Relaxed structures: Fm-3m Cu(100) on Pbcn Mo2C(111)

8 cells of Cu(100) on 1 of Mo2C(111), with [010] along [10-1]; the film is strained by +0.6% and −4.2% in the plane and +2.3% along its normal. The learned potential PET-MAD placed the film on the substrate, for up to three pairs of terminations. DFT then relaxed up to 6 Å on each side of the interface, with the rest of the substrate held and the rest of the film rigid, and the same atoms of each slab alone.

The interface (16 C, 56 Cu and 32 Mo atoms), relaxed in r2SCAN+rVV10:
104
Lattice="7.0287 0 0 -3.1709 6.985 0 0 0 38.4" pbc="T T F"
Mo -0.17 2.314 7.543
C 0.022 0.194 7.553
Mo 2.11 0.304 7.718
C -1.489 3.854 7.684
Mo 5.05 0.101 8.153
C 3.545 1.608 8.297
Mo 4.08 5.192 8.319
C 1.997 5.015 8.363
Mo -0.072 5.028 8.694
Mo 2.075 2.986 8.886
Mo 4.972 2.689 9.395
Mo 0.218 0.824 9.716
Mo 3.099 0.556 10.233
Mo 2.129 5.606 10.509
C 1.654 2.014 10.688
C 0.052 5.465 10.707
Mo -2.04 5.305 10.894
Mo 0.214 3.433 11.275
C 5.165 3.28 11.445
C 3.583 6.79 11.476
Mo 3.092 3.183 11.69
Mo 5.301 1.25 11.966
Mo 1.189 0.937 12.454
Mo 0.185 6.069 12.715
Mo 3.104 5.771 13.243
Mo 5.293 3.818 13.479
C 4.806 0.209 13.733
C 3.215 3.693 13.709
Mo 1.133 3.555 13.893
Mo 3.396 1.683 14.304
C 1.302 1.54 14.491
C -0.289 5.041 14.458
Mo 6.244 1.38 14.745
Mo -1.768 6.458 14.966
Mo 1.181 6.127 15.508
Mo 3.336 4.309 15.729
Mo -0.785 3.986 16.185
Mo 1.487 2.062 16.517
C -2.262 5.468 16.71
C -0.627 1.92 16.78
Mo 4.296 1.765 16.966
Mo 3.325 6.927 17.371
C 2.908 3.235 17.569
Mo -0.734 6.627 17.574
C 1.311 6.748 17.666
Mo 1.423 4.621 17.991
Mo 4.421 4.388 18.377
Mo -0.469 2.866 18.595
Cu 2.425 1.871 19.038
Cu 4.11 0.151 19.691
Cu -2.036 6.829 19.824
Cu -0.421 5.062 19.991
Cu 2.839 5.465 20.095
Cu 6.26 1.097 20.26
Cu 4.466 2.78 20.272
Cu 1.354 3.444 20.359
Cu 4.766 4.948 21.713
Cu 1.135 1.494 21.848
Cu -0.622 3.174 21.819
Cu -0.462 6.724 21.838
Cu 1.27 5.1 22.002
Cu 4.556 1.309 22.062
Cu 2.971 3.238 22.06
Cu 3.173 6.685 22.131
Cu 1.158 3.227 23.734
Cu -0.532 4.936 23.703
Cu -0.624 1.486 23.783
Cu 2.824 1.46 23.782
Cu 4.73 3.207 23.754
Cu 3.058 4.948 23.807
Cu -2.111 6.707 23.761
Cu 1.321 6.678 23.843
Cu 1.1 1.461 25.602
Cu 4.615 1.461 25.602
Cu -0.571 3.207 25.602
Cu 2.943 3.207 25.602
Cu -2.242 4.954 25.602
Cu 1.272 4.954 25.602
Cu -0.399 6.7 25.602
Cu 3.115 6.7 25.602
Cu -0.658 1.462 27.399
Cu 2.857 1.462 27.399
Cu 1.185 3.208 27.399
Cu 4.7 3.208 27.399
Cu -0.486 4.954 27.399
Cu 3.028 4.954 27.399
Cu -2.157 6.7 27.399
Cu 1.357 6.7 27.399
Cu 1.098 1.46 29.212
Cu 4.612 1.46 29.212
Cu -0.574 3.206 29.212
Cu 2.941 3.206 29.212
Cu -2.245 4.953 29.212
Cu 1.269 4.953 29.212
Cu -0.402 6.699 29.212
Cu 3.112 6.699 29.212
Cu -0.66 1.46 30.974
Cu 2.855 1.46 30.974
Cu 1.183 3.206 30.974
Cu 4.698 3.206 30.974
Cu -0.488 4.952 30.974
Cu 3.026 4.952 30.974
Cu -2.159 6.698 30.974
Cu 1.355 6.698 30.974

The slab of Pbcn Mo2C(111) alone (16 C and 32 Mo atoms), relaxed in r2SCAN+rVV10:
48
Lattice="7.0287 0 0 -3.1709 6.985 0 0 0 25.6" pbc="T T F"
C 0.022 0.194 7.306
Mo -0.17 2.314 7.296
C -1.489 3.854 7.438
Mo 2.11 0.304 7.471
Mo 5.05 0.101 7.906
C 3.545 1.608 8.05
C 1.997 5.015 8.116
Mo 4.08 5.192 8.072
Mo -0.072 5.028 8.447
Mo 2.075 2.986 8.639
Mo 4.972 2.689 9.149
Mo 0.218 0.824 9.47
Mo 3.099 0.556 9.986
Mo 2.129 5.606 10.262
C 1.654 2.014 10.442
C 0.052 5.465 10.46
Mo -2.04 5.305 10.647
Mo 0.214 3.433 11.028
C 5.165 3.28 11.198
C 3.583 6.79 11.229
Mo 3.092 3.183 11.443
Mo 5.301 1.25 11.719
Mo 1.189 0.937 12.207
Mo 0.185 6.069 12.468
Mo 3.095 5.768 12.994
Mo 5.294 3.819 13.23
C 4.814 0.222 13.488
C 3.209 3.699 13.466
Mo 1.123 3.559 13.639
Mo 3.399 1.685 14.053
C -0.307 5.029 14.206
C 1.306 1.542 14.258
Mo 6.241 1.395 14.51
Mo -1.763 6.452 14.734
Mo 1.156 6.127 15.244
Mo 3.313 4.306 15.488
Mo -0.785 3.995 15.988
Mo 1.486 2.034 16.291
C -2.262 5.442 16.522
C -0.611 1.934 16.605
Mo 4.294 1.784 16.717
Mo 3.289 6.887 16.938
Mo -0.733 6.66 17.278
C 2.829 3.138 17.469
Mo 1.384 4.644 17.544
C 1.293 6.784 17.462
Mo 4.377 4.263 18.061
Mo -0.424 2.999 18.345

The strained slab of Fm-3m Cu(100) alone (56 Cu atoms), relaxed in r2SCAN+rVV10:
56
Lattice="7.0287 0 0 -3.1709 6.985 0 0 0 24" pbc="T T F"
Cu -0.655 1.444 6.588
Cu 2.855 1.44 6.588
Cu 1.188 3.19 6.587
Cu 4.698 3.187 6.588
Cu -0.486 4.934 6.587
Cu 3.03 4.935 6.588
Cu -2.158 6.68 6.588
Cu 1.359 6.682 6.588
Cu 1.101 1.443 8.357
Cu 4.614 1.442 8.356
Cu -0.571 3.189 8.356
Cu 2.943 3.188 8.357
Cu 1.272 4.935 8.356
Cu 4.786 4.934 8.357
Cu -0.4 6.681 8.356
Cu 3.115 6.682 8.357
Cu 2.858 1.442 10.182
Cu 6.372 1.442 10.182
Cu 1.186 3.189 10.182
Cu 4.701 3.189 10.182
Cu -0.484 4.935 10.182
Cu 3.029 4.934 10.182
Cu -2.156 6.681 10.182
Cu 1.358 6.681 10.182
Cu 1.101 1.442 12.002
Cu 4.615 1.442 12.002
Cu -0.57 3.189 12.002
Cu 2.944 3.189 12.002
Cu 1.273 4.935 12.002
Cu 4.787 4.935 12.002
Cu -0.399 6.681 12.002
Cu 3.116 6.681 12.002
Cu 2.857 1.443 13.799
Cu 6.372 1.443 13.799
Cu 1.186 3.189 13.799
Cu 4.7 3.189 13.799
Cu -0.485 4.935 13.799
Cu 3.029 4.935 13.799
Cu -2.156 6.681 13.799
Cu 1.358 6.681 13.799
Cu 1.098 1.441 15.613
Cu 4.613 1.441 15.613
Cu -0.573 3.188 15.613
Cu 2.941 3.188 15.613
Cu 1.27 4.934 15.613
Cu 4.785 4.934 15.613
Cu -0.401 6.68 15.613
Cu 3.113 6.68 15.613
Cu 2.856 1.441 17.375
Cu 6.37 1.441 17.375
Cu 1.184 3.187 17.375
Cu 4.699 3.187 17.375
Cu -0.487 4.933 17.375
Cu 3.027 4.933 17.375
Cu -2.158 6.679 17.375
Cu 1.356 6.679 17.375

The interface (16 C, 56 Cu and 32 Mo atoms), relaxed in r2SCAN+rVV10:
104
Lattice="7.0287 0 0 -3.1709 6.985 0 0 0 38.4" pbc="T T F"
Mo 4.126 2.591 7.392
Mo -0.145 2.232 7.911
C 0.075 0.135 7.999
C -1.476 3.864 8.014
Mo 2.105 0.344 8.134
Mo 5.081 0.103 8.526
Mo 4.033 5.161 8.716
C 1.956 5.043 8.786
C 3.573 1.562 8.967
Mo -0.087 4.963 9.115
Mo 2.062 3.029 9.326
Mo 5.081 2.704 9.93
Mo 0.227 0.842 10.165
Mo 3.088 0.539 10.712
Mo 2.13 5.603 10.947
C 0.053 5.456 11.148
C 1.654 2.018 11.151
Mo -2.033 5.32 11.346
Mo 0.213 3.439 11.723
C 5.162 3.301 11.944
C 3.578 6.792 11.925
Mo 3.083 3.185 12.154
Mo 5.297 1.244 12.421
Mo 1.189 0.937 12.915
Mo 0.185 6.069 13.175
Mo 3.115 5.775 13.691
Mo -1.706 3.834 13.96
C 4.816 0.221 14.167
C 3.239 3.713 14.185
Mo 1.152 3.584 14.378
Mo 3.4 1.701 14.726
C 1.322 1.542 14.93
C -0.281 5.032 14.957
Mo 6.266 1.422 15.158
Mo -1.758 6.452 15.438
Mo 1.186 6.183 15.936
Mo 3.347 4.362 16.197
Mo -0.72 4.023 16.736
Mo 1.535 2.073 16.936
C -0.599 1.954 17.177
C -2.216 5.431 17.265
Mo 4.364 1.872 17.497
Mo 3.302 6.914 17.685
Mo -0.8 6.774 18.02
C 2.865 3.28 18.055
C 1.265 6.843 18.085
Mo 1.399 4.732 18.291
Cu 0.009 2.484 18.941
Mo 4.358 4.359 18.916
Cu 2.472 2.236 19.817
Cu 4.059 0.301 20.067
Cu 0.605 0.398 20.122
Cu 5.275 2.357 20.311
Cu -0.906 5.595 20.354
Cu 2.671 5.675 20.355
Cu 0.747 3.96 20.58
Cu 2.297 0.444 21.993
Cu 5.816 0.489 22.026
Cu 0.611 2.119 22.017
Cu -1.149 3.863 22.12
Cu 2.571 3.918 22.07
Cu 0.852 5.749 22.138
Cu 4.345 5.693 22.077
Cu 4.009 2.086 22.177
Cu 0.71 3.919 23.847
Cu 0.542 0.429 23.884
Cu 4.035 0.418 23.944
Cu 2.332 2.16 23.919
Cu 5.891 2.158 23.909
Cu 4.206 3.903 23.931
Cu -0.964 5.667 23.89
Cu 2.579 5.681 23.903
Cu 2.287 0.422 25.733
Cu 5.801 0.422 25.733
Cu 0.616 2.168 25.733
Cu 4.13 2.168 25.733
Cu -1.056 3.914 25.733
Cu 2.459 3.914 25.733
Cu 0.787 5.661 25.733
Cu 4.302 5.661 25.733
Cu 0.529 0.422 27.53
Cu 4.043 0.422 27.53
Cu 2.372 2.168 27.53
Cu 5.886 2.168 27.53
Cu 0.701 3.915 27.53
Cu 4.215 3.915 27.53
Cu -0.971 5.661 27.53
Cu 2.544 5.661 27.53
Cu 2.284 0.421 29.344
Cu 5.799 0.421 29.344
Cu 0.613 2.167 29.344
Cu 4.127 2.167 29.344
Cu -1.058 3.913 29.344
Cu 2.456 3.913 29.344
Cu 0.785 5.66 29.344
Cu 4.299 5.66 29.344
Cu 0.527 0.42 31.106
Cu 4.041 0.42 31.106
Cu 2.37 2.166 31.106
Cu 5.884 2.166 31.106
Cu 0.699 3.913 31.106
Cu 4.213 3.913 31.106
Cu -0.973 5.659 31.106
Cu 2.542 5.659 31.106

The slab of Pbcn Mo2C(111) alone (16 C and 32 Mo atoms), relaxed in r2SCAN+rVV10:
48
Lattice="7.0287 0 0 -3.1709 6.985 0 0 0 25.6" pbc="T T F"
Mo 4.126 2.591 7.145
Mo -0.145 2.232 7.664
C 0.075 0.135 7.752
C -1.476 3.864 7.766
Mo 2.105 0.344 7.887
Mo 5.081 0.103 8.278
C 1.956 5.043 8.538
Mo 4.033 5.161 8.469
C 3.573 1.562 8.72
Mo -0.087 4.963 8.867
Mo 2.062 3.029 9.078
Mo 5.081 2.704 9.682
Mo 0.227 0.842 9.918
Mo 3.088 0.539 10.464
Mo 2.13 5.603 10.7
C 1.654 2.018 10.904
C 0.053 5.456 10.9
Mo -2.033 5.32 11.098
Mo 0.213 3.439 11.476
C 5.162 3.301 11.696
C 3.578 6.792 11.678
Mo 3.083 3.185 11.906
Mo 5.297 1.244 12.173
Mo 1.189 0.937 12.667
Mo 0.185 6.069 12.928
Mo 3.113 5.778 13.437
Mo -1.701 3.843 13.699
C 4.824 0.231 13.92
C 3.229 3.717 13.924
Mo 1.143 3.57 14.112
Mo 3.406 1.703 14.496
C 1.321 1.559 14.712
C -0.284 5.005 14.718
Mo 6.259 1.401 14.952
Mo -1.722 6.478 15.189
Mo 1.183 6.163 15.69
Mo 3.303 4.327 15.948
Mo -0.714 4.028 16.541
Mo 1.441 2.09 16.733
C -2.236 5.461 16.949
Mo 4.355 1.851 17.086
C -0.598 2.011 17.117
Mo 3.313 6.943 17.384
Mo -0.749 6.726 17.696
C 2.836 3.137 17.925
Mo 1.466 4.772 17.912
C 1.283 6.884 17.888
Mo 4.271 4.399 18.485

The interface (16 C, 56 Cu and 32 Mo atoms), relaxed in r2SCAN+rVV10:
104
Lattice="7.0287 0 0 -3.1709 6.985 0 0 0 38.4" pbc="T T F"
Mo 1.798 4.07 7.427
Mo 3.946 2.787 7.713
Mo -0.032 2.372 8.181
C 0.052 0.264 8.309
C -1.506 3.855 8.325
Mo 2.095 0.374 8.472
Mo 5.077 0.156 8.847
Mo 4.085 5.262 9
C 1.955 5.098 9.167
C 3.582 1.587 9.268
Mo -0.158 5.016 9.432
Mo 2.105 3.032 9.774
Mo 5.071 2.724 10.252
Mo 0.206 0.863 10.506
Mo 3.1 0.551 11.043
Mo 2.132 5.628 11.246
C 1.637 1.989 11.54
C 0.054 5.464 11.484
Mo -2.032 5.326 11.676
Mo 0.208 3.455 12.076
C 5.16 3.302 12.27
C 3.581 6.793 12.259
Mo 3.09 3.176 12.509
Mo 5.285 1.235 12.741
Mo 1.189 0.937 13.256
Mo 0.178 6.066 13.519
Mo 3.108 5.766 14.016
Mo -1.708 3.814 14.3
C 4.819 0.233 14.481
C 3.231 3.709 14.538
Mo 1.149 3.561 14.73
Mo 3.386 1.687 15.1
C 1.304 1.538 15.313
C -0.292 4.995 15.289
Mo 6.255 1.423 15.516
Mo -1.757 6.428 15.736
Mo 1.171 6.175 16.212
Mo 3.412 4.306 16.561
Mo -0.743 4.003 17.104
Mo 1.439 2.027 17.351
C -2.192 5.412 17.577
Mo 4.327 1.818 17.747
C -0.616 1.947 17.652
Mo 3.362 6.853 17.971
Mo -0.742 6.683 18.28
C 1.325 6.759 18.269
C 2.955 3.217 18.416
Mo 1.475 4.65 18.469
Cu -0.585 2.092 19.743
Cu 2.647 1.831 19.987
Cu 4.453 3.508 19.972
Cu 4.514 0.141 20.178
Cu 0.869 0.123 20.275
Cu -0.667 5.089 20.265
Cu 3.02 5.377 20.4
Cu 1.132 3.561 20.612
Cu 2.699 0.09 21.949
Cu 4.489 1.809 21.942
Cu 6.202 0.152 22.075
Cu 1.014 1.779 22.111
Cu -0.777 3.449 22.056
Cu 2.943 3.582 22.116
Cu -2.292 5.32 22.094
Cu 1.2 5.383 22.104
Cu 0.952 0.072 23.887
Cu 4.431 0.098 23.872
Cu -0.755 1.808 23.908
Cu 2.781 1.818 23.875
Cu 1.095 3.566 23.858
Cu 4.62 3.556 23.909
Cu -0.555 5.315 23.868
Cu 2.954 5.334 23.896
Cu 2.69 0.076 25.712
Cu 6.205 0.076 25.712
Cu 1.019 1.822 25.712
Cu 4.533 1.822 25.712
Cu -0.652 3.568 25.712
Cu 2.862 3.568 25.712
Cu -2.324 5.315 25.712
Cu 1.191 5.315 25.712
Cu 0.932 0.076 27.509
Cu 4.447 0.076 27.509
Cu -0.739 1.822 27.509
Cu 2.775 1.822 27.509
Cu 1.104 3.569 27.509
Cu 4.618 3.569 27.509
Cu -0.567 5.315 27.509
Cu 2.947 5.315 27.509
Cu 2.688 0.075 29.323
Cu 6.202 0.075 29.323
Cu 1.016 1.821 29.323
Cu 4.53 1.821 29.323
Cu -0.655 3.567 29.323
Cu 2.859 3.567 29.323
Cu -2.326 5.314 29.323
Cu 1.188 5.314 29.323
Cu 0.93 0.074 31.085
Cu 4.445 0.074 31.085
Cu -0.741 1.82 31.085
Cu 2.773 1.82 31.085
Cu 1.102 3.567 31.085
Cu 4.616 3.567 31.085
Cu -0.569 5.313 31.085
Cu 2.945 5.313 31.085

The slab of Pbcn Mo2C(111) alone (16 C and 32 Mo atoms), relaxed in r2SCAN+rVV10:
48
Lattice="7.0287 0 0 -3.1709 6.985 0 0 0 25.6" pbc="T T F"
Mo 1.798 4.07 7.297
Mo 3.946 2.787 7.583
Mo -0.032 2.372 8.052
C 0.052 0.264 8.18
C -1.506 3.855 8.195
Mo 2.095 0.374 8.343
Mo 5.077 0.156 8.718
Mo 4.085 5.262 8.87
C 1.955 5.098 9.038
C 3.582 1.587 9.138
Mo -0.158 5.016 9.302
Mo 2.105 3.032 9.644
Mo 5.071 2.724 10.123
Mo 0.206 0.863 10.376
Mo 3.1 0.551 10.913
Mo 2.132 5.628 11.116
C 1.637 1.989 11.41
C 0.054 5.464 11.354
Mo -2.032 5.326 11.547
Mo 0.208 3.455 11.946
C 5.16 3.302 12.14
C 3.581 6.793 12.13
Mo 3.09 3.176 12.379
Mo 5.285 1.235 12.611
Mo 1.189 0.937 13.127
Mo 0.173 6.066 13.399
Mo 3.091 5.76 13.881
Mo -1.71 3.832 14.168
C 4.814 0.232 14.363
C 3.233 3.728 14.426
Mo 1.156 3.585 14.578
Mo 3.386 1.697 14.953
C 1.299 1.55 15.145
C -0.287 5.011 15.166
Mo 6.255 1.41 15.372
Mo -1.715 6.453 15.669
Mo 1.168 6.229 16.13
Mo 3.394 4.359 16.475
Mo -0.708 4.043 16.961
Mo 1.416 2.043 17.154
Mo 4.297 1.808 17.544
C -0.645 2.024 17.522
C -2.197 5.384 17.608
Mo 3.336 6.938 17.737
Mo -0.752 6.688 18.108
C 2.876 3.112 18.242
Mo 1.548 4.669 18.267
C 1.336 6.811 18.314
